Relaxed structures from a DFT study of Ti on Hf's site in a stack of monoclinic HfO2(010) between TiN(001) electrodes with 3.7 more O per nm²

They can include metastable forms and reference structures, such as a clean host or a free molecule. Learned potentials proposed many of the starting structures, and made any amorphous part.

A periodic cell (Hf55N60O120Ti61), relaxed in r2SCAN:
296
Lattice="10.59 0 0 3.6134 10.0883 0 -0.6001 1.0899 30.2853" pbc="T T T"
N 8.749 0.36 0.047
N 4.67 1.216 0.098
N 11.135 2.067 0.094
N 7.016 2.897 0.098
N 2.926 3.762 0.063
N 9.387 4.551 0.118
N 11.791 6.222 0.076
N 7.654 7.098 0.089
N 3.517 7.979 0.064
N 10.011 8.76 0.133
N 5.905 9.668 0.088
N 5.298 5.443 0.157
N 6.718 0.796 2.119
N 2.602 1.647 2.112
N 9.081 2.474 2.116
N 4.966 3.317 2.118
N 11.454 4.157 2.118
N 7.336 4.999 2.147
N 3.233 5.855 2.12
N 9.707 6.663 2.119
N 5.594 7.545 2.107
N 12.065 8.352 2.111
N 7.963 9.204 2.141
N 3.842 10.054 2.106
Ti 8.772 0.364 2.159
Ti 4.664 1.2 2.18
Ti 11.134 2.063 2.157
Ti 7.023 2.91 2.184
Ti 2.908 3.751 2.171
Ti 9.395 4.565 2.182
Ti 5.293 5.436 2.195
Ti 11.766 6.244 2.182
Ti 7.648 7.104 2.189
Ti 3.533 7.969 2.174
Ti 10.011 8.769 2.188
Ti 5.902 9.644 2.171
Ti 9.087 2.468 4.248
Ti 4.966 3.316 4.245
Ti 5.594 7.537 4.234
Ti 12.066 8.369 4.245
N 8.771 0.375 4.27
Ti 6.72 0.791 4.277
N 4.659 1.218 4.27
Ti 2.598 1.645 4.261
N 11.136 2.06 4.269
N 7.027 2.894 4.277
N 2.915 3.745 4.262
Ti 11.454 4.154 4.293
N 9.395 4.571 4.274
Ti 7.336 4.987 4.305
N 5.283 5.425 4.273
Ti 3.23 5.852 4.277
N 11.76 6.262 4.27
Ti 9.7 6.672 4.262
N 7.648 7.099 4.266
N 3.536 7.953 4.265
N 10.016 8.778 4.278
Ti 7.964 9.208 4.295
N 5.903 9.629 4.262
Ti 3.843 10.056 4.29
Ti 5.282 5.42 6.35
Ti 7.638 7.087 6.345
Ti 8.772 0.373 6.382
N 6.715 0.789 6.427
Ti 4.654 1.235 6.359
N 2.599 1.639 6.419
Ti 0.544 2.071 6.38
N 9.088 2.47 6.432
Ti 7.029 2.88 6.368
N 4.967 3.32 6.398
Ti 2.919 3.755 6.351
N 11.455 4.172 6.428
Ti 9.397 4.555 6.365
N 7.336 4.979 6.432
N 3.224 5.861 6.421
Ti 11.754 6.28 6.358
N 9.698 6.669 6.419
N 5.594 7.525 6.392
Ti 3.535 7.959 6.357
N 12.066 8.367 6.42
Ti 10.022 8.773 6.369
N 7.964 9.207 6.421
Ti 5.907 9.613 6.355
N 3.849 10.05 6.423
N 8.772 0.368 8.445
N 4.647 1.219 8.441
N 7.026 2.857 8.449
N 2.92 3.763 8.405
N 7.632 7.081 8.383
N 3.543 7.973 8.42
N 5.914 9.626 8.441
N 0.568 2.075 8.491
N 9.414 4.545 8.475
N 5.276 5.426 8.451
N 11.729 6.302 8.464
N 10.004 8.763 8.475
Ti 7.983 9.252 8.547
Ti 6.752 0.849 8.571
Ti 2.573 1.595 8.557
Ti 4.86 3.333 8.645
Ti 11.509 4.235 8.583
Ti 7.301 4.9 8.573
Ti 3.263 5.944 8.563
Ti 9.639 6.616 8.572
Ti 5.704 7.504 8.647
Ti 3.823 9.974 8.571
Ti 9.177 2.488 8.687
Ti 11.97 8.347 8.714
O 4.794 3.271 10.454
O 1.246 4.251 10.536
O 7.295 4.503 10.499
O 3.212 6.376 10.47
O 9.254 6.642 10.465
O 5.805 7.587 10.46
O 8.177 9.332 10.521
O 6.997 0.929 10.574
O 2.375 1.501 10.551
O 9.419 2.258 10.592
O 11.719 8.558 10.614
O 3.607 9.844 10.56
Hf 0.763 2.475 11.434
Hf 6.389 2.733 11.44
Hf 4.199 8.03 11.476
Hf 9.782 8.355 11.451
Hf 12.413 10.463 11.64
Hf 7.103 10.47 11.889
Hf 2.552 5.251 12.003
Hf 8.062 5.625 11.975
O 5.054 1.5 12.551
O 10.261 1.427 12.795
O 4.119 6.53 12.811
O 9.54 6.813 12.846
O 5.634 9.16 12.784
O 10.971 9.27 12.94
O 7.654 1.708 13.012
O 1.124 3.924 12.997
O 6.509 4.099 12.982
O 9.076 4.285 13.036
O 2.962 9.037 12.974
O 2.297 1.58 13.137
O 3.745 4.086 13.116
O 8.327 9.152 13.068
O 12.146 6.503 13.189
O 6.838 6.601 13.197
Hf 5.227 5.385 14.027
Hf 10.539 5.437 14.03
Hf 4.396 10.401 14.037
Hf 9.712 10.517 14.031
Hf 2.551 3.143 14.515
Hf 7.901 3.223 14.46
Hf 7.046 8.189 14.469
Hf 12.322 8.193 14.46
O 0.912 2.01 15.246
O 6.21 2.117 15.166
O 5.374 7.107 15.203
O 10.693 7.114 15.24
O 9.329 4.533 15.547
O 3.164 9.541 15.513
O 5.839 9.573 15.525
O 8.485 9.604 15.545
O 11.12 9.606 15.543
O 1.367 4.535 15.564
O 4.031 4.52 15.597
O 6.683 4.557 15.584
O 3.571 2.036 15.869
O 8.833 2.058 15.855
O 2.709 7.085 15.872
O 8.015 7.118 15.873
Hf 5.244 3.148 16.633
Hf 10.535 3.139 16.616
Hf 4.383 8.153 16.611
Hf 9.7 8.2 16.617
Hf 7.103 10.46 17.046
Hf 12.385 10.463 17.044
Hf 2.631 5.373 17.085
Hf 7.938 5.424 17.065
O 5.187 1.429 17.75
O 10.461 1.437 17.764
O 4.329 6.46 17.77
O 9.632 6.488 17.769
O 1.2 4.019 18.08
O 6.489 4.033 18.106
O 3.014 9.066 18.148
O 5.664 9.111 18.069
O 10.96 9.084 18.083
O 3.807 3.978 18.244
O 9.14 4.026 18.165
O 8.307 9.069 18.158
O 2.556 1.508 18.521
O 7.828 1.452 18.487
O 6.977 6.491 18.489
O 12.282 6.492 18.489
Hf 5.264 5.397 19.216
Hf 10.605 5.397 19.192
Hf 4.451 10.47 19.189
Hf 9.745 10.467 19.202
Hf 7.889 3.158 19.639
Hf 7.042 8.195 19.624
Hf 12.338 8.196 19.629
Ti 2.589 3.061 19.659
O 0.939 2.102 20.312
O 5.339 7.131 20.334
O 10.646 7.115 20.347
O 6.181 2.086 20.352
O 1.427 4.479 20.701
O 9.342 4.548 20.687
O 4.038 4.561 20.703
O 3.188 9.596 20.659
O 5.824 9.59 20.723
O 8.468 9.602 20.665
O 11.122 9.587 20.735
O 6.682 4.542 20.759
O 3.49 2.131 21.003
O 8.884 2.081 21.033
O 2.701 7.124 21.062
O 7.998 7.133 21.062
Hf 5.23 3.19 21.777
Hf 10.561 3.156 21.766
Hf 4.384 8.194 21.767
Hf 9.691 8.199 21.773
Hf 2.636 5.392 22.19
Hf 7.941 5.449 22.228
Hf 7.068 10.463 22.198
Hf 12.39 10.487 22.207
O 5.112 1.496 22.935
O -0.115 1.469 22.959
O 4.313 6.5 22.957
O 9.611 6.526 22.975
O 5.645 9.066 23.242
O 8.283 9.098 23.248
O 1.211 4.013 23.269
O 3.839 4.012 23.298
O 6.487 4.048 23.299
O 9.171 4.065 23.314
O 2.994 9.089 23.277
O 10.953 9.084 23.256
O 2.49 1.425 23.648
O 7.791 1.525 23.561
O 1.633 6.499 23.575
O 6.954 6.508 23.632
Hf 9.763 10.482 24.3
Hf 5.277 5.433 24.363
Hf 10.607 5.412 24.373
Hf 4.423 10.398 24.37
Hf 2.619 3.1 24.802
Hf 7.932 3.216 24.789
Hf 7.099 8.232 24.81
Hf 12.374 8.172 24.789
O 5.484 7.019 25.637
O 10.768 7.113 25.633
O 6.405 1.957 25.668
O 8.583 9.537 25.713
O 1.057 1.822 25.814
O 4 4.468 25.769
O 3.245 9.331 25.786
O 5.815 9.525 25.842
O 11.197 9.697 25.819
O 1.357 4.348 25.881
O 9.367 4.577 25.855
O 9.04 2.097 26.025
O 6.697 4.457 26.043
O 2.78 6.802 25.981
O 8.207 7.09 26.023
O 3.66 2.028 26.274
Hf 9.778 8.368 26.821
Hf 5.228 3.146 26.938
Hf 4.256 7.993 26.853
Hf 10.503 3.151 27.191
Hf 7.958 1.046 27.392
Hf 2.546 5.257 27.381
Hf 8.135 5.586 27.356
Hf 5.937 10.883 27.39
O 9.89 1.268 28.231
O 1.72 2.603 28.249
O 11.196 5.056 28.21
O 6.345 2.021 28.267
O 8.721 3.767 28.265
O 4.154 4.282 28.307
O 5.032 9.111 28.325
O 11.09 9.359 28.286
O 6.527 6.025 28.367
O 3.075 6.971 28.361
O 9.122 7.243 28.356
O 7.534 10.344 28.37
Ti 10.949 5.267 30.114
Ti 3.154 11.126 30.143
Ti 6.627 6.11 30.18
Ti 11.412 9.378 30.243
Ti 7.469 10.28 30.18
Ti 6.145 1.929 30.268
Ti 1.965 2.678 30.256
Ti 8.506 3.639 30.256
Ti 4.348 4.362 30.279
Ti 2.691 6.997 30.257
Ti 9.067 7.672 30.261
Ti 5.029 8.713 30.253

A periodic cell (Hf55N60O120Ti61), relaxed in HSE06:
296
Lattice="10.59 0 0 3.6134 10.0883 0 -0.6001 1.0899 30.2853" pbc="T T T"
Ti 6.758 0.859 0.014
Ti 2.549 1.567 0.004
Ti 9.12 2.568 0.007
Ti 4.936 3.258 0.029
Ti 3.307 5.922 -0.001
Ti 9.662 6.567 0.002
Ti 5.638 7.634 -0.002
N 8.745 0.361 0.092
N 4.672 1.219 0.137
N 11.139 2.065 0.134
N 7.016 2.892 0.134
N 2.933 3.759 0.106
N 11.794 6.223 0.109
N 7.655 7.098 0.117
N 3.517 7.979 0.097
N 5.899 9.667 0.13
N 9.393 4.551 0.157
N 5.298 5.446 0.188
N 10.011 8.756 0.166
N 6.72 0.797 2.118
N 2.601 1.644 2.113
N 9.085 2.477 2.116
N 4.966 3.318 2.121
N 11.46 4.157 2.117
N 3.235 5.856 2.121
N 9.709 6.658 2.118
N 5.596 7.546 2.108
N 12.065 8.348 2.111
N 7.966 9.202 2.147
N 3.838 10.052 2.108
Ti 8.773 0.359 2.201
Ti 4.665 1.194 2.215
Ti 11.133 2.064 2.197
Ti 7.028 2.917 2.219
Ti 2.908 3.755 2.207
Ti 9.403 4.572 2.22
N 7.337 4.999 2.151
Ti 5.292 5.444 2.224
Ti 11.771 6.241 2.217
Ti 7.651 7.103 2.218
Ti 3.528 7.969 2.211
Ti 10.016 8.759 2.221
Ti 5.897 9.637 2.208
Ti 9.084 2.464 4.243
Ti 4.967 3.31 4.244
Ti 5.603 7.538 4.234
Ti 12.064 8.375 4.245
N 8.77 0.376 4.271
Ti 6.715 0.792 4.276
N 4.66 1.217 4.269
Ti 2.604 1.642 4.261
N 11.139 2.058 4.268
N 7.027 2.893 4.277
N 2.919 3.743 4.262
Ti 11.459 4.147 4.292
N 9.395 4.571 4.273
Ti 7.329 4.984 4.303
N 5.285 5.423 4.273
Ti 3.242 5.847 4.277
N 11.761 6.261 4.27
Ti 9.69 6.676 4.26
N 7.647 7.099 4.266
N 3.538 7.951 4.266
N 10.013 8.779 4.277
Ti 7.965 9.212 4.295
N 5.905 9.629 4.261
Ti 3.848 10.058 4.293
Ti 8.776 0.371 6.342
Ti 4.655 1.24 6.323
Ti 0.545 2.075 6.337
Ti 7.037 2.886 6.33
Ti 2.916 3.762 6.317
Ti 9.404 4.553 6.327
Ti 5.281 5.419 6.321
Ti 11.751 6.282 6.322
Ti 7.641 7.078 6.315
Ti 3.528 7.951 6.319
Ti 10.025 8.767 6.332
Ti 5.904 9.605 6.319
N 6.718 0.79 6.425
N 2.599 1.637 6.419
N 9.094 2.47 6.428
N 4.966 3.32 6.391
N 11.457 4.175 6.427
N 7.337 4.976 6.431
N 3.224 5.864 6.421
N 9.698 6.666 6.418
N 5.596 7.524 6.387
N 12.062 8.365 6.42
N 7.966 9.205 6.418
N 3.847 10.046 6.422
N 8.77 0.369 8.405
N 4.648 1.215 8.402
N 0.574 2.072 8.444
N 7.034 2.856 8.407
N 2.921 3.766 8.371
N 9.416 4.543 8.442
N 5.277 5.425 8.422
N 11.728 6.3 8.431
N 7.634 7.076 8.351
N 3.539 7.971 8.38
N 9.999 8.764 8.432
N 5.915 9.629 8.404
Ti 6.769 0.869 8.538
Ti 2.562 1.574 8.525
Ti 7.295 4.887 8.543
Ti 3.27 5.957 8.537
Ti 9.625 6.6 8.544
Ti 7.997 9.264 8.51
Ti 3.812 9.953 8.534
Ti 4.845 3.333 8.599
Ti 11.524 4.247 8.553
Ti 5.717 7.504 8.6
Ti 9.195 2.496 8.655
Ti 11.95 8.341 8.67
O 4.8 3.253 10.401
O 3.207 6.379 10.44
O 9.249 6.642 10.431
O 5.796 7.606 10.407
O 7.015 0.966 10.528
O 2.367 1.484 10.517
O 9.45 2.252 10.544
O 1.257 4.244 10.499
O 7.3 4.496 10.472
O 8.191 9.338 10.491
O 3.587 9.813 10.513
O 11.692 8.568 10.568
Hf 0.775 2.477 11.407
Hf 6.374 2.736 11.421
Hf 4.207 8.026 11.447
Hf 9.779 8.345 11.427
Hf 12.414 10.46 11.598
Hf 7.105 10.461 11.861
Hf 2.554 5.256 11.982
Hf 8.061 5.616 11.956
O 5.056 1.489 12.524
O 10.27 1.41 12.748
O 4.125 6.518 12.775
O 9.543 6.8 12.813
O 5.635 9.164 12.762
O 2.961 9.032 12.95
O 10.969 9.274 12.91
O 7.65 1.71 12.991
O 1.129 3.931 12.97
O 6.51 4.105 12.963
O 9.071 4.288 13.033
O 8.322 9.151 13.05
O 2.297 1.579 13.111
O 3.74 4.092 13.107
O 12.148 6.497 13.179
O 6.841 6.597 13.184
Hf 5.225 5.387 14.016
Hf 10.539 5.436 14.02
Hf 4.395 10.401 14.015
Hf 9.714 10.516 14.01
Hf 7.892 3.22 14.446
Hf 12.321 8.191 14.441
Hf 2.546 3.139 14.498
Hf 7.044 8.185 14.457
O 6.203 2.117 15.149
O 0.904 2.012 15.22
O 5.369 7.11 15.185
O 10.688 7.117 15.22
O 9.325 4.527 15.539
O 3.163 9.535 15.495
O 5.837 9.568 15.512
O 8.482 9.598 15.532
O 11.119 9.599 15.529
O 1.365 4.526 15.551
O 4.028 4.514 15.59
O 6.679 4.549 15.577
O 8.828 2.059 15.848
O 3.564 2.039 15.866
O 2.705 7.087 15.868
O 8.011 7.12 15.87
Hf 5.239 3.145 16.628
Hf 10.53 3.135 16.607
Hf 4.377 8.15 16.604
Hf 9.696 8.197 16.61
Hf 7.104 10.459 17.036
Hf 12.384 10.464 17.034
Hf 2.63 5.371 17.08
Hf 7.936 5.424 17.06
O 5.183 1.426 17.743
O 10.459 1.432 17.753
O 4.326 6.456 17.763
O 9.628 6.486 17.763
O 1.19 4.028 18.068
O 6.484 4.037 18.104
O 3.012 9.07 18.143
O 5.663 9.119 18.061
O 10.958 9.09 18.076
O 9.136 4.031 18.165
O 8.305 9.074 18.155
O 3.798 3.983 18.255
O 7.826 1.449 18.487
O 2.552 1.51 18.524
O 6.974 6.488 18.492
O 12.279 6.49 18.49
Hf 5.263 5.4 19.221
Hf 10.607 5.398 19.192
Hf 4.45 10.468 19.186
Hf 9.746 10.47 19.203
Hf 7.888 3.154 19.639
Hf 7.041 8.191 19.625
Hf 12.336 8.192 19.629
Ti 2.58 3.038 19.663
O 0.944 2.103 20.308
O 5.341 7.137 20.333
O 10.648 7.118 20.348
O 6.183 2.089 20.352
O 1.435 4.466 20.704
O 9.348 4.542 20.693
O 4.055 4.571 20.726
O 3.188 9.59 20.659
O 5.826 9.587 20.726
O 8.469 9.597 20.667
O 11.123 9.582 20.74
O 6.69 4.534 20.766
O 3.49 2.139 21.001
O 8.888 2.084 21.042
O 2.703 7.127 21.07
O 8 7.135 21.072
Hf 5.233 3.193 21.786
Hf 10.564 3.156 21.775
Hf 4.382 8.194 21.774
Hf 9.691 8.198 21.782
Hf 2.643 5.393 22.196
Hf 7.947 5.451 22.237
Hf 7.072 10.465 22.205
Hf 12.393 10.492 22.214
O 5.114 1.495 22.939
O -0.112 1.468 22.964
O 4.314 6.502 22.967
O 9.615 6.523 22.982
O 5.648 9.077 23.249
O 1.212 4.02 23.282
O 3.843 4.019 23.316
O 6.49 4.055 23.311
O 9.174 4.07 23.333
O 2.996 9.097 23.284
O 8.285 9.105 23.258
O 10.954 9.094 23.265
O 7.798 1.523 23.585
O 1.638 6.495 23.595
O 2.495 1.428 23.663
O 6.958 6.506 23.651
Hf 9.767 10.486 24.317
Hf 5.279 5.438 24.378
Hf 10.61 5.414 24.392
Hf 4.43 10.402 24.383
Hf 2.619 3.101 24.823
Hf 7.934 3.215 24.812
Hf 7.102 8.229 24.824
Hf 12.374 8.172 24.798
O 10.768 7.119 25.643
O 6.404 1.959 25.692
O 5.482 7.023 25.652
O 8.588 9.53 25.724
O 1.061 1.82 25.835
O 4.006 4.47 25.789
O 3.25 9.328 25.788
O 11.193 9.691 25.846
O 1.36 4.345 25.91
O 9.37 4.581 25.88
O 5.814 9.519 25.859
O 2.778 6.816 26.013
O 9.032 2.112 26.072
O 6.698 4.453 26.066
O 8.203 7.101 26.058
O 3.659 2.04 26.301
Hf 9.777 8.364 26.842
Hf 4.257 8.002 26.872
Hf 5.228 3.155 26.966
Hf 10.503 3.153 27.232
Hf 7.949 1.044 27.421
Hf 2.551 5.268 27.404
Hf 8.131 5.59 27.385
Hf 5.953 10.879 27.41
O 9.862 1.272 28.278
O 6.353 2.036 28.301
O 1.704 2.565 28.295
O 8.742 3.795 28.312
O 4.141 4.274 28.338
O 11.225 5.044 28.255
O 11.081 9.365 28.322
O 6.539 6.004 28.419
O 3.081 6.971 28.395
O 9.129 7.237 28.385
O 5.029 9.118 28.352
O 7.53 10.361 28.423
Ti 10.971 5.272 30.158
Ti 6.616 6.107 30.226
Ti 7.487 10.279 30.226
Ti 3.137 11.116 30.175
Ti 11.399 9.365 30.274

A periodic cell (Hf55N60O120Ti61, net moment 1 μB), relaxed in HSE06:
296
Lattice="10.59 0 0 3.6134 10.0883 0 -0.6001 1.0899 30.2853" pbc="T T T"
Ti 6.762 0.862 0.011
Ti 4.93 3.256 0.018
N 8.742 0.366 0.112
N 4.668 1.221 0.142
N 11.135 2.066 0.136
N 7.016 2.893 0.141
N 2.934 3.754 0.118
N 11.79 6.226 0.109
N 7.652 7.099 0.122
N 3.513 7.978 0.099
N 5.896 9.664 0.141
N 9.395 4.551 0.168
N 5.295 5.449 0.19
N 10.011 8.753 0.17
N 6.718 0.798 2.121
N 2.599 1.643 2.115
N 9.084 2.478 2.119
N 4.965 3.318 2.123
N 11.459 4.159 2.121
N 3.232 5.857 2.121
N 9.707 6.659 2.119
N 5.593 7.547 2.11
N 12.063 8.349 2.112
N 7.965 9.203 2.149
N 3.836 10.053 2.111
Ti 8.774 0.362 2.204
Ti 4.661 1.198 2.216
Ti 11.131 2.065 2.2
Ti 7.03 2.915 2.221
Ti 2.904 3.754 2.207
Ti 9.405 4.573 2.222
N 7.335 5 2.153
Ti 5.288 5.445 2.224
Ti 11.77 6.241 2.219
Ti 7.65 7.104 2.219
Ti 3.524 7.97 2.211
Ti 10.018 8.759 2.221
Ti 5.891 9.635 2.21
Ti 5.602 7.539 4.246
N 8.769 0.378 4.271
Ti 6.714 0.794 4.272
N 4.658 1.218 4.27
Ti 2.603 1.643 4.268
N 11.138 2.059 4.269
Ti 9.084 2.467 4.255
N 7.027 2.895 4.277
Ti 4.967 3.312 4.251
N 2.918 3.744 4.262
Ti 11.458 4.151 4.288
N 9.394 4.573 4.276
Ti 7.328 4.986 4.294
N 5.284 5.425 4.274
Ti 3.241 5.848 4.273
N 11.76 6.263 4.27
Ti 9.689 6.677 4.267
N 7.646 7.101 4.266
N 3.536 7.952 4.264
Ti 12.062 8.374 4.252
N 10.012 8.78 4.278
Ti 7.963 9.213 4.289
N 5.903 9.63 4.263
Ti 3.846 10.058 4.285
Ti 8.775 0.372 6.34
Ti 4.656 1.238 6.324
Ti 0.542 2.075 6.337
Ti 7.039 2.89 6.331
Ti 2.913 3.765 6.319
Ti 9.405 4.555 6.33
Ti 5.281 5.421 6.321
Ti 11.749 6.285 6.322
Ti 7.643 7.08 6.316
Ti 3.524 7.953 6.319
Ti 10.025 8.771 6.333
Ti 5.901 9.609 6.32
N 6.718 0.794 6.426
N 2.599 1.639 6.419
N 9.093 2.472 6.429
N 4.965 3.322 6.391
N 11.456 4.176 6.428
N 7.337 4.978 6.431
N 3.223 5.866 6.421
N 9.698 6.668 6.42
N 5.595 7.525 6.388
N 12.061 8.367 6.42
N 7.965 9.207 6.418
N 3.846 10.047 6.422
N 8.771 0.37 8.404
N 4.649 1.215 8.399
N 0.575 2.071 8.429
N 7.034 2.861 8.399
N 2.919 3.772 8.37
N 9.417 4.547 8.442
N 5.278 5.426 8.419
N 11.729 6.299 8.431
N 7.635 7.077 8.351
N 3.534 7.975 8.372
N 9.996 8.771 8.422
N 5.914 9.632 8.399
Ti 2.556 1.574 8.528
Ti 8.001 9.268 8.523
Ti 6.769 0.874 8.553
Ti 4.846 3.338 8.6
Ti 11.528 4.253 8.571
Ti 7.296 4.887 8.566
Ti 3.266 5.962 8.556
Ti 9.621 6.601 8.555
Ti 5.716 7.506 8.599
Ti 3.806 9.951 8.555
Ti 9.2 2.493 8.669
Ti 11.95 8.349 8.688
O 4.8 3.25 10.394
O 3.214 6.389 10.436
O 9.25 6.643 10.431
O 5.797 7.612 10.399
O 7.021 0.985 10.517
O 2.366 1.484 10.506
O 9.473 2.255 10.541
O 1.26 4.245 10.493
O 7.301 4.497 10.467
O 8.192 9.345 10.484
O 3.582 9.804 10.505
O 11.675 8.571 10.564
Hf 0.796 2.484 11.443
Hf 6.362 2.734 11.446
Hf 4.23 8.043 11.477
Hf 9.766 8.343 11.455
Hf 12.412 10.468 11.621
Hf 7.105 10.469 11.866
Hf 2.557 5.272 11.986
Hf 8.063 5.609 11.969
O 5.055 1.493 12.53
O 5.629 9.18 12.749
O 10.269 1.412 12.752
O 4.121 6.528 12.78
O 9.537 6.802 12.822
O 2.956 9.042 12.946
O 10.967 9.288 12.904
O 7.659 1.721 12.974
O 1.137 3.946 12.967
O 6.524 4.12 12.957
O 9.085 4.289 13.038
O 8.319 9.154 13.034
O 2.286 1.601 13.081
O 3.749 4.096 13.079
O 12.145 6.51 13.175
O 6.843 6.611 13.171
Hf 5.233 5.394 14.02
Hf 10.549 5.437 14.037
Hf 4.4 10.411 14.034
Hf 9.717 10.514 14.035
Hf 2.567 3.153 14.499
Hf 7.903 3.22 14.458
Hf 7.058 8.182 14.472
Hf 12.329 8.192 14.455
O 6.224 2.12 15.135
O 0.922 2.022 15.215
O 5.378 7.118 15.18
O 10.694 7.124 15.22
O 1.378 4.533 15.546
O 9.335 4.528 15.543
O 3.168 9.543 15.491
O 5.845 9.578 15.498
O 8.498 9.579 15.512
O 11.127 9.605 15.524
O 4.032 4.523 15.55
O 6.686 4.556 15.573
O 3.594 2.033 15.823
O 8.844 2.061 15.841
O 2.714 7.092 15.86
O 8.017 7.112 15.87
Hf 10.544 3.14 16.619
Hf 5.24 3.162 16.637
Hf 4.385 8.16 16.614
Hf 9.698 8.196 16.622
Hf 7.096 10.473 17.046
Hf 12.388 10.472 17.044
Hf 2.651 5.381 17.087
Hf 7.95 5.419 17.073
O 5.197 1.425 17.724
O 10.453 1.439 17.748
O 4.33 6.484 17.766
O 9.635 6.486 17.762
O 1.209 4.042 18.064
O 6.523 4.031 18.099
O 3.012 9.078 18.137
O 5.669 9.084 18.056
O 8.308 9.076 18.15
O 10.96 9.093 18.073
O 3.885 4.012 18.151
O 9.159 4.026 18.168
O 7.833 1.446 18.494
O 2.528 1.473 18.45
O 6.982 6.481 18.494
O 12.288 6.493 18.495
Hf 5.267 5.39 19.211
Hf 10.615 5.397 19.208
Hf 4.471 10.492 19.188
Hf 9.741 10.471 19.2
Ti 2.551 3.099 19.628
Hf 7.885 3.156 19.643
Hf 7.034 8.191 19.62
Hf 12.337 8.2 19.627
O 0.895 2.068 20.347
O 6.179 2.085 20.342
O 5.335 7.131 20.327
O 10.634 7.133 20.332
O 1.359 4.517 20.75
O 9.316 4.539 20.69
O 4.034 4.583 20.707
O 3.179 9.587 20.662
O 5.824 9.577 20.727
O 8.467 9.591 20.665
O 11.116 9.585 20.742
O 6.669 4.53 20.763
O 3.51 2.126 21.096
O 8.853 2.09 21.074
O 2.69 7.133 21.076
O 7.99 7.132 21.076
Hf 10.557 3.141 21.766
Hf 5.194 3.165 21.766
Hf 4.382 8.194 21.762
Hf 9.681 8.195 21.774
Hf 2.632 5.389 22.176
Hf 7.934 5.439 22.222
Hf 7.072 10.497 22.188
Hf 12.391 10.482 22.21
O -0.125 1.462 22.987
O 5.129 1.497 22.98
O 4.309 6.506 22.962
O 9.611 6.514 22.976
O 1.207 3.995 23.307
O 3.833 4.031 23.322
O 6.482 4.045 23.324
O 9.162 4.07 23.339
O 2.992 9.086 23.287
O 5.636 9.067 23.257
O 8.291 9.101 23.263
O 10.954 9.079 23.268
O 7.797 1.502 23.609
O 1.634 6.48 23.599
O 6.95 6.501 23.647
O 2.495 1.407 23.702
Hf 9.76 10.464 24.315
Hf 5.266 5.438 24.353
Hf 10.6 5.407 24.375
Hf 4.42 10.393 24.376
Hf 2.612 3.105 24.799
Hf 7.927 3.204 24.789
Hf 7.093 8.228 24.8
Hf 12.373 8.161 24.784
O 10.771 7.1 25.646
O 6.425 1.924 25.736
O 5.486 7.007 25.656
O 8.58 9.52 25.736
O 4.009 4.461 25.796
O 3.241 9.321 25.791
O 11.189 9.665 25.849
O 1.055 1.806 25.857
O 1.36 4.329 25.925
O 9.373 4.572 25.884
O 5.804 9.497 25.872
O 2.791 6.808 26.008
O 8.203 7.092 26.045
O 9.035 2.115 26.072
O 6.701 4.433 26.079
O 3.66 2.033 26.301
Hf 9.77 8.342 26.831
Hf 4.265 8.004 26.86
Hf 5.225 3.145 26.96
Hf 10.503 3.147 27.21
Hf 8.097 5.574 27.344
Hf 7.919 1.037 27.374
Hf 2.563 5.269 27.378
Hf 5.965 10.882 27.383
O 9.83 1.273 28.284
O 6.353 2.038 28.317
O 1.695 2.545 28.31
O 8.746 3.815 28.323
O 4.14 4.268 28.344
O 11.243 5.044 28.264
O 11.07 9.367 28.33
O 6.532 6.005 28.427
O 3.08 6.97 28.396
O 9.116 7.228 28.387
O 5.027 9.117 28.36
O 7.529 10.362 28.432
Ti 10.969 5.267 30.14
Ti 6.614 6.11 30.226
Ti 7.484 10.277 30.225
Ti 3.128 11.122 30.158
Ti 1.947 2.653 30.274
Ti 8.522 3.664 30.27
Ti 2.708 7.013 30.273
Ti 9.064 7.653 30.266
Ti 5.034 8.727 30.26
Ti 11.392 9.361 30.252
